Relaxed structures from a DFT study of B substituting for Si at the coincidence interface of C54 TiSi2(001) with Ti-terminated TiN(111)

They can include metastable forms and reference structures, such as a clean host or a free molecule. Learned potentials proposed many of the starting structures, and made any amorphous part.

A slab (N57Si84Ti118, net moment 9.8 μB), relaxed in r2SCAN with the first 59 atoms held:
259
Lattice="11.873 4.1324 0 2.3153 12.3972 0 0 0 33.44" pbc="T T F"
N 5.993 2.881 12.629
N 10.833 10.036 12.637
N 9.554 12.662 12.638
N 11.152 15.067 12.637
N 1.489 0.721 12.671
N 3.136 3.07 12.661
N 10.489 5.062 12.72
N 7.623 5.269 12.656
N 4.684 5.479 12.679
N 1.853 5.725 12.714
N 12.097 7.457 12.729
N 9.222 7.666 12.7
N 6.315 7.886 12.724
N 3.45 8.088 12.681
N 7.937 10.29 12.687
N 5.061 10.464 12.736
N 2.166 10.709 12.698
N 12.441 12.46 12.67
N 6.671 12.865 12.661
Ti 6.109 4.567 13.722
Ti 10.93 11.698 13.731
Ti 4.564 2.109 13.843
Ti 7.717 6.919 13.849
Ti 9.324 9.356 13.83
Ti 5.141 12.143 13.834
Ti 1.655 2.391 13.873
Ti 8.968 4.285 13.901
Ti 3.227 4.673 13.916
Ti 4.81 7.104 13.888
Ti 1.941 7.447 13.91
Ti 12.232 9.164 13.885
Ti 3.497 9.743 13.884
Ti 8.077 11.992 13.892
Ti 2.341 12.381 13.874
Ti 12.467 14.15 13.855
Ti 9.672 14.332 13.866
Ti 10.572 6.721 13.986
Ti 6.492 9.552 13.988
Si 6.182 6.657 16.047
Si 10.833 9.557 16.049
Si 13.532 13.508 16.039
Si 8.488 13.602 16.032
Si 1.203 1.204 16.094
Si 3.486 2.709 16.054
Si 8.522 5.519 16.061
Si 8.543 10.79 16.062
Si 3.856 11.013 16.078
Si 10.798 15.091 16.07
Ti 6.071 3.892 16.218
Si 3.765 5.577 16.19
Si 1.316 6.602 16.196
Ti 10.915 12.4 16.217
Ti 1.279 3.96 16.28
Ti 10.782 3.991 16.3
Ti 3.899 8.213 16.301
Ti 8.494 8.15 16.286
Ti 6.212 12.269 16.264
Si 6.184 9.599 16.443
Si 10.831 6.714 16.457
Ti 4.488 2.155 6.504
Ti 1.608 2.373 6.51
Ti 8.99 4.333 6.507
Ti 6.106 4.551 6.503
Ti 3.222 4.767 6.507
Ti 10.603 6.722 6.513
Ti 7.722 6.941 6.51
Ti 4.84 7.161 6.512
Ti 1.958 7.377 6.51
Ti 12.215 9.114 6.511
Ti 9.335 9.328 6.511
Ti 6.455 9.549 6.514
Ti 3.575 9.77 6.515
Ti 10.95 11.723 6.502
Ti 8.069 11.939 6.505
Ti 5.189 12.158 6.512
Ti 2.312 12.38 6.511
Ti 12.569 14.12 6.505
Ti 9.687 14.336 6.499
N 2.988 1.429 7.669
N 7.487 3.607 7.662
N 4.602 3.824 7.662
N 1.723 4.041 7.671
N 11.983 5.781 7.675
N 9.105 5.998 7.674
N 6.219 6.217 7.67
N 3.337 6.436 7.67
N 10.717 8.387 7.674
N 7.835 8.604 7.674
N 4.955 8.823 7.676
N 2.077 9.044 7.672
N 12.332 10.782 7.669
N 9.449 10.995 7.667
N 6.569 11.213 7.671
N 3.691 11.435 7.677
N 11.066 13.393 7.661
N 8.183 13.608 7.662
N 12.685 15.787 7.67
Ti 1.488 0.704 8.904
Ti 5.984 2.88 8.884
Ti 3.102 3.097 8.897
Ti 10.485 5.057 8.91
Ti 7.602 5.276 8.893
Ti 4.717 5.49 8.892
Ti 1.841 5.707 8.904
Ti 12.099 7.447 8.909
Ti 9.216 7.665 8.908
Ti 6.334 7.882 8.91
Ti 3.455 8.1 8.91
Ti 10.832 10.054 8.895
Ti 7.947 10.27 8.903
Ti 5.069 10.488 8.909
Ti 2.19 10.711 8.903
Ti 12.447 12.45 8.89
Ti 9.564 12.664 8.885
Ti 6.682 12.879 8.895
Ti 11.183 15.062 8.893
N 4.486 2.151 10.164
N 1.604 2.374 10.187
N 8.989 4.336 10.173
N 6.1 4.553 10.16
N 3.214 4.766 10.177
N 10.604 6.72 10.19
N 7.723 6.94 10.186
N 4.831 7.16 10.185
N 1.955 7.378 10.178
N 12.216 9.111 10.184
N 9.331 9.321 10.183
N 6.448 9.542 10.194
N 3.571 9.765 10.191
N 10.947 11.72 10.165
N 8.058 11.936 10.171
N 5.184 12.152 10.183
N 12.565 14.125 10.172
N 9.678 14.332 10.156
N 14.18 16.515 10.19
Ti 7.493 3.609 11.425
Ti 4.593 3.826 11.432
Ti 6.208 6.224 11.443
Ti 12.336 10.777 11.444
Ti 9.438 10.984 11.431
Ti 11.062 13.397 11.428
Ti 8.186 13.605 11.437
Ti 2.983 1.428 11.451
Ti 1.724 4.044 11.482
Ti 11.985 5.788 11.489
Ti 9.107 5.997 11.475
Ti 3.337 6.426 11.472
Ti 10.722 8.378 11.472
Ti 7.82 8.6 11.484
Ti 4.952 8.829 11.498
Ti 2.056 9.044 11.457
Ti 6.563 11.204 11.478
Ti 3.681 11.435 11.461
Ti 12.684 15.79 11.473
Ti 4.926 1.936 18.238
Ti 12.069 14.342 18.234
Si 7.364 3.337 18.296
Si 2.588 3.351 18.337
Si 4.87 4.687 18.31
Ti 7.311 6.076 18.321
Si 2.539 8.796 18.339
Ti 9.695 10.213 18.312
Si 2.579 11.585 18.328
Si 12.123 11.608 18.309
Si 4.85 12.957 18.308
Si 9.617 12.951 18.295
Si 9.639 4.72 18.377
Ti 2.56 6.075 18.382
Ti 12.089 6.05 18.419
Si 4.995 7.462 18.415
Si 9.683 7.474 18.423
Si 7.315 8.818 18.427
Si 12.013 8.818 18.388
Ti 4.905 10.229 18.418
Si 7.359 11.562 18.367
Si 4.987 3.315 20.436
Si 11.998 12.969 20.441
Si 12.065 15.716 20.445
Si 0.173 0.516 20.507
Ti 2.584 1.937 20.483
Si 2.533 4.683 20.484
Si 7.268 4.663 20.464
Ti 4.934 6.048 20.508
Ti 9.684 6.065 20.511
Si 7.33 7.449 20.519
Si 2.594 7.468 20.489
Si 12.087 7.475 20.491
Si 4.905 8.811 20.529
Si 9.651 8.841 20.494
Ti 2.555 10.199 20.486
Ti 7.295 10.226 20.528
Ti 12.051 10.238 20.483
Si 4.973 11.63 20.531
Si 9.72 11.629 20.463
Si 7.232 12.955 20.46
Ti 9.656 14.339 20.458
Si 1.357 2.612 22.579
Si 6.105 2.635 22.585
Ti 3.754 3.998 22.592
Ti 8.517 3.997 22.583
Si 1.402 5.418 22.571
Si 6.166 5.357 22.631
Si 10.922 5.399 22.609
Si 8.47 6.728 22.619
Si 3.722 6.784 22.617
Ti 10.874 8.151 22.6
Si 3.78 9.543 22.644
Si 8.532 9.53 22.601
Si 10.822 10.909 22.637
Ti 3.708 12.261 22.642
Ti 8.475 12.271 22.598
Ti 13.229 12.293 22.59
Si 10.862 13.654 22.629
Si 13.181 15.014 22.582
Ti 6.135 8.155 22.658
Si 6.058 10.889 22.704
Si 6.124 13.637 22.663
Si 1.369 1.296 24.731
Ti 1.364 4.026 24.669
Ti 10.918 4.014 24.73
Si 3.78 5.4 24.72
Si 6.12 6.708 24.742
Si 1.323 6.777 24.717
Si 10.816 6.763 24.724
Ti 8.513 8.129 24.717
Si 10.923 9.528 24.734
Si 8.451 10.795 24.73
Si 8.352 13.677 24.667
Si 13.235 13.664 24.711
Si 10.915 15.058 24.697
Si 3.646 2.666 24.758
Ti 6.127 3.948 24.83
Si 8.534 5.355 24.765
Ti 3.76 8.145 24.809
Si 3.73 10.907 24.808
Ti 10.789 12.299 24.85
Si 6.208 9.513 24.886
Ti 6.14 12.265 24.946
Si 9.627 14.378 26.616
Si 4.77 4.747 26.848
Ti 2.603 6.184 26.831
Si 2.355 8.901 26.843
Si 12.168 11.54 26.84
Si 8.441 12.14 26.75
Si 2.327 0.813 26.93
Ti 4.77 1.984 26.895
Si 2.474 3.486 26.905
Si 9.643 4.699 26.878
Ti 7.276 5.912 26.855
Ti 11.993 6.193 26.85
Si 9.538 7.277 26.878
Si 5.163 7.388 26.871
Si 12.195 8.889 26.873
Ti 9.744 9.966 26.889
Ti 4.852 10.09 26.94
Si 2.599 11.658 26.884
Ti 12.116 14.459 26.865
Si 7.422 8.588 27.06
Si 6.355 11.975 27.852

A slab (BN57Si83Ti118, net moment 9.8 μB), relaxed in r2SCAN with the first 59 atoms held:
259
Lattice="11.873 4.1324 0 2.3153 12.3972 0 0 0 33.44" pbc="T T F"
N 5.993 2.881 12.629
N 10.833 10.036 12.637
N 9.554 12.662 12.638
N 11.152 15.067 12.637
N 1.489 0.721 12.671
N 3.136 3.07 12.661
N 10.489 5.062 12.72
N 7.623 5.269 12.656
N 4.684 5.479 12.679
N 1.853 5.725 12.714
N 12.097 7.457 12.729
N 9.222 7.666 12.7
N 6.315 7.886 12.724
N 3.45 8.088 12.681
N 7.937 10.29 12.687
N 5.061 10.464 12.736
N 2.166 10.709 12.698
N 12.441 12.46 12.67
N 6.671 12.865 12.661
Ti 6.109 4.567 13.722
Ti 10.93 11.698 13.731
Ti 4.564 2.109 13.843
Ti 7.717 6.919 13.849
Ti 9.324 9.356 13.83
Ti 5.141 12.143 13.834
Ti 1.655 2.391 13.873
Ti 8.968 4.285 13.901
Ti 3.227 4.673 13.916
Ti 4.81 7.104 13.888
Ti 1.941 7.447 13.91
Ti 12.232 9.164 13.885
Ti 3.497 9.743 13.884
Ti 8.077 11.992 13.892
Ti 2.341 12.381 13.874
Ti 12.467 14.15 13.855
Ti 9.672 14.332 13.866
Ti 10.572 6.721 13.986
Ti 6.492 9.552 13.988
Si 6.182 6.657 16.047
Si 10.833 9.557 16.049
Si 13.532 13.508 16.039
Si 8.488 13.602 16.032
Si 1.203 1.204 16.094
Si 3.486 2.709 16.054
Si 8.522 5.519 16.061
Si 8.543 10.79 16.062
Si 3.856 11.013 16.078
Si 10.798 15.091 16.07
Ti 6.071 3.892 16.218
Si 3.765 5.577 16.19
Si 1.316 6.602 16.196
Ti 10.915 12.4 16.217
Ti 1.279 3.96 16.28
Ti 10.782 3.991 16.3
Ti 3.899 8.213 16.301
Ti 8.494 8.15 16.286
Ti 6.212 12.269 16.264
Si 6.184 9.599 16.443
Si 10.831 6.714 16.457
Ti 4.488 2.155 6.504
Ti 1.608 2.373 6.51
Ti 8.991 4.333 6.507
Ti 6.106 4.551 6.503
Ti 3.222 4.767 6.507
Ti 10.603 6.722 6.513
Ti 7.722 6.941 6.51
Ti 4.84 7.161 6.512
Ti 1.958 7.377 6.51
Ti 12.215 9.114 6.511
Ti 9.335 9.328 6.511
Ti 6.455 9.549 6.514
Ti 3.575 9.77 6.515
Ti 10.95 11.723 6.502
Ti 8.069 11.939 6.505
Ti 5.189 12.158 6.512
Ti 2.312 12.38 6.511
Ti 12.569 14.12 6.505
Ti 9.687 14.336 6.499
N 2.988 1.429 7.669
N 7.487 3.607 7.662
N 4.603 3.824 7.662
N 1.723 4.041 7.671
N 11.983 5.781 7.675
N 9.105 5.998 7.674
N 6.219 6.217 7.67
N 3.337 6.436 7.67
N 10.717 8.386 7.674
N 7.835 8.604 7.674
N 4.955 8.823 7.676
N 2.077 9.044 7.672
N 12.332 10.782 7.669
N 9.449 10.995 7.667
N 6.569 11.213 7.671
N 3.691 11.435 7.677
N 11.066 13.393 7.661
N 8.183 13.608 7.662
N 12.685 15.787 7.67
Ti 1.488 0.704 8.904
Ti 5.984 2.88 8.884
Ti 3.102 3.097 8.897
Ti 10.485 5.057 8.91
Ti 7.602 5.276 8.893
Ti 4.717 5.49 8.892
Ti 1.841 5.707 8.904
Ti 12.099 7.447 8.909
Ti 9.216 7.665 8.908
Ti 6.334 7.882 8.91
Ti 3.455 8.1 8.91
Ti 10.832 10.054 8.895
Ti 7.947 10.27 8.903
Ti 5.069 10.488 8.909
Ti 2.19 10.711 8.903
Ti 12.447 12.45 8.89
Ti 9.564 12.664 8.885
Ti 6.682 12.879 8.895
Ti 11.184 15.062 8.893
N 4.486 2.15 10.164
N 1.604 2.374 10.188
N 8.989 4.336 10.173
N 6.1 4.553 10.16
N 3.214 4.766 10.177
N 10.604 6.72 10.19
N 7.723 6.94 10.186
N 4.831 7.161 10.185
N 1.955 7.378 10.178
N 12.216 9.111 10.184
N 9.33 9.321 10.183
N 6.448 9.542 10.194
N 3.571 9.765 10.191
N 10.947 11.72 10.165
N 8.058 11.936 10.171
N 5.184 12.152 10.183
N 12.565 14.125 10.172
N 9.678 14.332 10.156
N 14.18 16.515 10.19
Ti 7.493 3.609 11.425
Ti 4.593 3.827 11.432
Ti 6.208 6.224 11.443
Ti 12.336 10.778 11.444
Ti 9.438 10.984 11.431
Ti 11.062 13.396 11.428
Ti 8.186 13.605 11.437
Ti 2.983 1.427 11.451
Ti 1.724 4.044 11.482
Ti 11.985 5.787 11.489
Ti 9.107 5.997 11.475
Ti 3.337 6.426 11.472
Ti 10.723 8.378 11.473
Ti 7.82 8.6 11.484
Ti 4.952 8.828 11.498
Ti 2.057 9.044 11.457
Ti 6.563 11.204 11.478
Ti 3.681 11.436 11.461
Ti 12.684 15.79 11.473
Ti 4.93 1.943 18.232
Ti 12.07 14.343 18.239
Si 7.37 3.349 18.296
Si 2.593 3.36 18.334
Si 4.872 4.688 18.31
Ti 7.312 6.07 18.327
Si 2.537 8.789 18.333
Ti 9.692 10.204 18.314
Si 2.581 11.592 18.322
Si 12.122 11.601 18.312
Si 9.617 12.946 18.286
Si 4.856 12.963 18.298
Si 9.639 4.728 18.386
Ti 2.559 6.076 18.385
Ti 12.09 6.057 18.429
Si 4.995 7.453 18.402
Si 9.687 7.473 18.436
Si 7.312 8.809 18.422
Si 12.011 8.818 18.401
Ti 4.9 10.227 18.403
Si 7.353 11.554 18.357
Si 4.997 3.321 20.43
Si 7.24 12.963 20.428
Ti 9.645 14.343 20.436
Si 0.159 0.522 20.517
Ti 2.567 1.95 20.466
Si 2.531 4.682 20.488
Si 7.291 4.658 20.5
Ti 4.951 6.047 20.5
Ti 9.698 6.066 20.538
Si 7.348 7.448 20.512
Si 2.587 7.47 20.499
Si 12.091 7.477 20.523
Si 4.913 8.803 20.495
Si 9.661 8.836 20.528
Ti 2.549 10.196 20.462
Ti 7.32 10.215 20.514
Ti 12.062 10.233 20.506
Si 4.953 11.635 20.489
Si 9.73 11.613 20.451
Si 11.998 12.977 20.451
Si 12.045 15.72 20.46
Si 10.77 13.608 22.546
Si 13.25 15.1 22.543
Si 1.361 2.611 22.634
Si 6.164 2.676 22.624
Ti 3.776 4.009 22.588
Ti 8.543 3.958 22.647
Si 1.406 5.378 22.62
Si 3.712 6.736 22.588
Si 8.47 6.767 22.635
Ti 6.118 8.131 22.626
Si 3.773 9.531 22.581
Si 6.067 10.886 22.591
Si 10.828 10.916 22.633
Ti 8.457 12.25 22.561
Ti 3.718 12.27 22.629
Ti 13.224 12.311 22.616
Si 6.121 13.677 22.555
Si 6.192 5.393 22.651
Si 10.93 5.39 22.665
Ti 10.882 8.139 22.653
Si 8.528 9.528 22.661
B 11.916 14.433 23.998
Si 8.425 13.649 24.59
Si 3.809 2.625 24.689
Si 3.812 5.375 24.736
Si 8.565 5.434 24.746
Si 1.34 6.737 24.717
Ti 3.764 8.12 24.704
Si 6.128 9.567 24.733
Si 3.695 10.882 24.745
Ti 6.127 12.293 24.684
Si 1.422 1.222 24.768
Ti 1.381 4.002 24.814
Ti 10.836 3.965 24.828
Si 10.867 6.722 24.812
Si 6.09 6.761 24.778
Ti 8.495 8.13 24.823
Si 10.86 9.577 24.753
Si 8.437 10.923 24.788
Ti 10.877 12.355 24.808
Ti 6.177 4.029 24.862
Si 13.481 13.533 24.893
Si 9.777 14.498 26.269
Si 8.726 4.144 26.716
Ti 4.951 1.827 26.821
Si 2.806 3.204 26.832
Ti 2.519 5.965 26.829
Si 4.822 4.736 26.876
Ti 12.252 6.187 26.889
Ti 7.339 6.292 26.935
Si 9.857 7.273 26.94
Si 4.889 7.446 26.903
Si 11.829 8.891 26.875
Si 7.159 8.985 26.852
Ti 4.854 10.174 26.89
Ti 9.613 10.212 26.889
Si 7.197 11.548 26.914
Si 12.211 11.527 26.867
Si 2.721 11.712 26.864
Si 4.958 12.858 26.871
Ti 12.215 14.272 26.868
Si 2.673 8.616 27.007
Si 10.209 12.603 27.56

A slab (N57Si84Ti118, net moment 9.8 μB), relaxed in r2SCAN with the first 59 atoms held:
259
Lattice="11.873 4.1324 0 2.3153 12.3972 0 0 0 33.44" pbc="T T F"
N 5.993 2.881 12.629
N 10.833 10.036 12.637
N 9.554 12.662 12.638
N 11.152 15.067 12.637
N 1.489 0.721 12.671
N 3.136 3.07 12.661
N 10.489 5.062 12.72
N 7.623 5.269 12.656
N 4.684 5.479 12.679
N 1.853 5.725 12.714
N 12.097 7.457 12.729
N 9.222 7.666 12.7
N 6.315 7.886 12.724
N 3.45 8.088 12.681
N 7.937 10.29 12.687
N 5.061 10.464 12.736
N 2.166 10.709 12.698
N 12.441 12.46 12.67
N 6.671 12.865 12.661
Ti 6.109 4.567 13.722
Ti 10.93 11.698 13.731
Ti 4.564 2.109 13.843
Ti 7.717 6.919 13.849
Ti 9.324 9.356 13.83
Ti 5.141 12.143 13.834
Ti 1.655 2.391 13.873
Ti 8.968 4.285 13.901
Ti 3.227 4.673 13.916
Ti 4.81 7.104 13.888
Ti 1.941 7.447 13.91
Ti 12.232 9.164 13.885
Ti 3.497 9.743 13.884
Ti 8.077 11.992 13.892
Ti 2.341 12.381 13.874
Ti 12.467 14.15 13.855
Ti 9.672 14.332 13.866
Ti 10.572 6.721 13.986
Ti 6.492 9.552 13.988
Si 6.182 6.657 16.047
Si 10.833 9.557 16.049
Si 13.532 13.508 16.039
Si 8.488 13.602 16.032
Si 1.203 1.204 16.094
Si 3.486 2.709 16.054
Si 8.522 5.519 16.061
Si 8.543 10.79 16.062
Si 3.856 11.013 16.078
Si 10.798 15.091 16.07
Ti 6.071 3.892 16.218
Si 3.765 5.577 16.19
Si 1.316 6.602 16.196
Ti 10.915 12.4 16.217
Ti 1.279 3.96 16.28
Ti 10.782 3.991 16.3
Ti 3.899 8.213 16.301
Ti 8.494 8.15 16.286
Ti 6.212 12.269 16.264
Si 6.184 9.599 16.443
Si 10.831 6.714 16.457
Ti 4.488 2.155 6.504
Ti 1.609 2.373 6.51
Ti 8.991 4.333 6.507
Ti 6.106 4.551 6.503
Ti 3.222 4.768 6.507
Ti 10.603 6.722 6.513
Ti 7.723 6.941 6.51
Ti 4.84 7.161 6.512
Ti 1.958 7.377 6.51
Ti 12.215 9.114 6.511
Ti 9.335 9.329 6.511
Ti 6.455 9.549 6.514
Ti 3.575 9.77 6.515
Ti 10.951 11.723 6.502
Ti 8.07 11.939 6.505
Ti 5.189 12.158 6.512
Ti 2.312 12.38 6.511
Ti 12.569 14.12 6.505
Ti 9.687 14.336 6.499
N 2.988 1.43 7.669
N 7.487 3.607 7.662
N 4.603 3.824 7.663
N 1.723 4.041 7.671
N 11.984 5.781 7.675
N 9.105 5.998 7.674
N 6.22 6.217 7.67
N 3.337 6.436 7.67
N 10.717 8.387 7.674
N 7.835 8.604 7.674
N 4.955 8.824 7.676
N 2.077 9.044 7.672
N 12.332 10.782 7.669
N 9.449 10.995 7.667
N 6.569 11.213 7.671
N 3.692 11.435 7.677
N 11.066 13.393 7.661
N 8.183 13.608 7.662
N 12.686 15.788 7.67
Ti 1.488 0.704 8.904
Ti 5.985 2.88 8.884
Ti 3.102 3.097 8.897
Ti 10.485 5.057 8.91
Ti 7.602 5.276 8.893
Ti 4.717 5.491 8.892
Ti 1.841 5.707 8.904
Ti 12.099 7.447 8.909
Ti 9.217 7.665 8.908
Ti 6.334 7.882 8.91
Ti 3.455 8.1 8.91
Ti 10.833 10.054 8.895
Ti 7.947 10.27 8.903
Ti 5.069 10.488 8.909
Ti 2.19 10.711 8.903
Ti 12.447 12.45 8.89
Ti 9.565 12.665 8.885
Ti 6.682 12.879 8.895
Ti 11.184 15.062 8.893
N 4.486 2.151 10.164
N 1.604 2.374 10.187
N 8.989 4.336 10.173
N 6.1 4.553 10.16
N 3.214 4.766 10.177
N 10.604 6.72 10.19
N 7.723 6.94 10.186
N 4.831 7.161 10.185
N 1.955 7.378 10.178
N 12.216 9.111 10.184
N 9.331 9.321 10.183
N 6.448 9.542 10.194
N 3.571 9.765 10.191
N 10.947 11.72 10.165
N 8.059 11.936 10.171
N 5.184 12.153 10.183
N 12.565 14.125 10.172
N 9.678 14.332 10.156
N 14.18 16.515 10.19
Ti 7.493 3.609 11.425
Ti 4.593 3.827 11.432
Ti 6.208 6.224 11.443
Ti 12.336 10.778 11.443
Ti 9.438 10.984 11.431
Ti 11.063 13.396 11.428
Ti 8.186 13.605 11.437
Ti 2.983 1.427 11.451
Ti 1.724 4.044 11.482
Ti 11.985 5.787 11.489
Ti 9.107 5.997 11.475
Ti 3.337 6.426 11.472
Ti 10.723 8.378 11.472
Ti 7.82 8.6 11.484
Ti 4.952 8.828 11.498
Ti 2.057 9.044 11.457
Ti 6.563 11.204 11.478
Ti 3.681 11.436 11.461
Ti 12.684 15.79 11.473
Ti 4.928 1.939 18.234
Ti 12.07 14.345 18.241
Si 7.367 3.339 18.298
Si 2.591 3.357 18.332
Si 4.87 4.684 18.309
Ti 7.311 6.072 18.322
Si 2.539 8.794 18.334
Ti 9.691 10.209 18.319
Si 2.578 11.591 18.323
Si 12.121 11.601 18.312
Si 4.855 12.963 18.298
Si 9.62 12.95 18.295
Si 9.638 4.722 18.39
Ti 2.558 6.074 18.379
Ti 12.09 6.057 18.427
Si 4.993 7.454 18.401
Si 9.688 7.473 18.436
Si 7.312 8.811 18.422
Si 12.009 8.818 18.4
Ti 4.899 10.228 18.401
Si 7.354 11.556 18.361
Si 4.996 3.318 20.431
Si 7.244 12.959 20.44
Si 11.997 12.966 20.438
Si 0.153 0.518 20.516
Ti 2.566 1.948 20.465
Si 2.527 4.682 20.483
Si 7.274 4.659 20.477
Ti 4.946 6.047 20.495
Ti 9.69 6.066 20.539
Si 7.345 7.448 20.511
Si 2.59 7.466 20.48
Si 12.084 7.477 20.52
Si 4.908 8.808 20.492
Si 9.652 8.839 20.53
Ti 2.54 10.204 20.474
Ti 7.315 10.214 20.517
Ti 12.054 10.235 20.506
Si 4.948 11.633 20.485
Si 9.725 11.623 20.471
Ti 9.649 14.34 20.461
Si 12.064 15.722 20.465
Si 1.354 2.611 22.621
Si 6.133 2.638 22.633
Ti 3.768 4 22.582
Ti 8.518 4.015 22.61
Si 1.399 5.375 22.609
Si 6.184 5.387 22.641
Si 3.712 6.738 22.574
Si 8.465 6.772 22.647
Ti 6.112 8.134 22.616
Ti 10.873 8.139 22.648
Si 3.76 9.535 22.58
Si 6.065 10.892 22.586
Si 10.814 10.911 22.649
Ti 3.725 12.278 22.619
Ti 8.461 12.27 22.598
Ti 13.232 12.28 22.586
Si 10.87 13.626 22.598
Si 6.123 13.678 22.558
Si 13.18 15.013 22.625
Si 10.934 5.38 22.655
Si 8.525 9.535 22.668
Si 3.777 2.635 24.697
Si 3.804 5.38 24.709
Si 1.328 6.751 24.701
Ti 3.739 8.124 24.686
Si 6.106 9.563 24.716
Si 3.677 10.88 24.737
Ti 6.091 12.28 24.689
Si 8.382 13.642 24.69
Si 13.31 13.622 24.743
Si 10.967 14.985 24.656
Si 1.43 1.232 24.756
Ti 1.375 4.012 24.789
Ti 10.858 3.997 24.844
Si 8.575 5.438 24.766
Si 10.898 6.722 24.791
Si 6.085 6.771 24.756
Ti 8.498 8.138 24.841
Si 10.867 9.559 24.764
Si 8.411 10.917 24.817
Ti 6.218 4.013 24.854
Ti 10.826 12.308 24.864
Si 9.615 14.498 26.581
Si 2.763 3.331 26.814
Si 8.827 4.201 26.844
Ti 2.562 6.024 26.804
Si 7.122 8.985 26.834
Ti 4.822 1.85 26.869
Ti 0.39 2.021 26.886
Si 4.847 4.783 26.854
Ti 7.315 6.264 26.895
Si 9.87 7.164 26.915
Si 4.899 7.468 26.859
Si 2.589 8.716 26.872
Si 11.863 8.856 26.874
Ti 4.845 10.154 26.878
Ti 9.608 10.155 26.896
Si 12.255 11.476 26.882
Si 2.696 11.64 26.861
Si 7.187 11.582 26.939
Si 4.908 12.801 26.874
Ti 12.164 14.231 26.893
Si 10.301 12.49 27.654
